Relaxed structures from a DFT study of Rh-Si divacancy in Rh2Si (Pnma)

They can include metastable forms and reference structures, such as a clean host or a free molecule. Learned potentials proposed many of the starting structures, and made any amorphous part.

A periodic cell (Rh63Si31), relaxed in r2SCAN:
94
Lattice="-10.9202 0 0 -5.4601 -7.8453 -7.3621 5.4601 -7.8453 7.3621" pbc="T T T"
Rh -8.062 -8.782 -5.982
Rh -13.532 -8.782 -5.923
Rh -5.337 -8.782 -5.177
Rh -10.796 -8.782 -5.135
Si -12.175 -10.73 -4.48
Si -6.665 -10.75 -4.453
Si -12.175 -6.835 -4.48
Si -6.665 -6.814 -4.454
Rh -3.63 -10.752 -4.215
Rh -9.039 -10.719 -4.21
Rh -9.039 -6.846 -4.21
Rh -3.63 -6.811 -4.215
Rh -12.822 -8.782 -3.177
Rh -7.285 -8.782 -3.171
Rh -12.789 -4.864 -3.169
Rh -7.366 -4.861 -3.168
Si -9.674 -8.782 -2.886
Si -4.287 -8.782 -2.917
Si -9.729 -4.862 -2.931
Si -4.242 -4.838 -2.906
Rh -11.062 -10.736 -2.259
Rh -11.062 -6.829 -2.259
Rh -5.636 -2.876 -2.307
Rh -5.602 -10.757 -2.225
Rh -5.602 -6.807 -2.225
Rh -11.068 -2.936 -2.193
Rh -2.87 -10.758 -1.454
Rh -2.87 -6.806 -1.453
Rh -8.366 -2.922 -1.504
Rh -8.315 -10.707 -1.415
Rh -8.315 -6.857 -1.416
Rh -2.879 -2.865 -1.446
Si -6.988 -12.682 -0.775
Si -1.499 -12.712 -0.787
Si -1.519 -8.782 -0.803
Si -6.988 -4.881 -0.775
Si -1.499 -4.852 -0.787
Si -7.068 -0.937 -0.846
Si -1.424 -0.937 -0.838
Si -6.941 -8.782 -0.747
Rh -10.006 -0.936 -0.569
Rh -10.042 -12.674 -0.514
Rh -4.61 -12.731 -0.527
Rh -10.078 -8.782 -0.501
Rh -4.576 -8.782 -0.517
Rh -10.042 -4.89 -0.514
Rh -4.611 -4.834 -0.528
Rh -4.668 -0.937 -0.545
Rh -6.377 -14.679 0.473
Rh -0.87 -14.646 0.521
Rh -0.88 -10.736 0.521
Rh -0.88 -6.828 0.521
Rh -6.377 -2.885 0.473
Rh -0.87 -2.918 0.521
Rh -6.285 -10.75 0.572
Rh -6.286 -6.814 0.571
Si -9.407 -14.657 0.742
Si -3.926 -10.741 0.74
Si -3.927 -6.823 0.74
Si -9.406 -2.907 0.742
Si -3.985 -14.683 0.772
Si -9.423 -10.72 0.808
Si -9.422 -6.844 0.808
Si -3.985 -2.882 0.772
Rh -8.062 -12.7 1.443
Rh -2.597 -8.782 1.436
Rh -8.062 -4.864 1.443
Rh -2.62 -12.668 1.458
Rh -8.04 -8.782 1.45
Rh -2.619 -4.895 1.457
Rh -5.344 -12.774 2.22
Rh -5.344 -4.79 2.22
Rh 0.116 -12.664 2.257
Rh 0.093 -8.782 2.339
Rh 0.117 -4.899 2.257
Si -6.585 -10.736 2.94
Si -1.362 -10.728 2.885
Si -6.585 -6.828 2.94
Si -1.359 -6.836 2.885
Rh -3.783 -10.662 3.129
Rh -3.78 -6.9 3.13
Rh 1.915 -10.733 3.172
Rh 1.914 -6.831 3.172
Rh -7.238 -8.782 4.126
Rh -2.044 -8.782 4.153
Rh -7.329 -4.855 4.193
Rh -1.905 -4.858 4.194
Si -4.268 -4.857 4.431
Si 1.306 -8.782 4.482
Si 1.217 -4.881 4.456
Rh -0.176 -6.843 5.056
Rh -5.608 -6.783 5.168
Rh 2.582 -6.854 5.916
Rh -2.906 -6.796 5.859
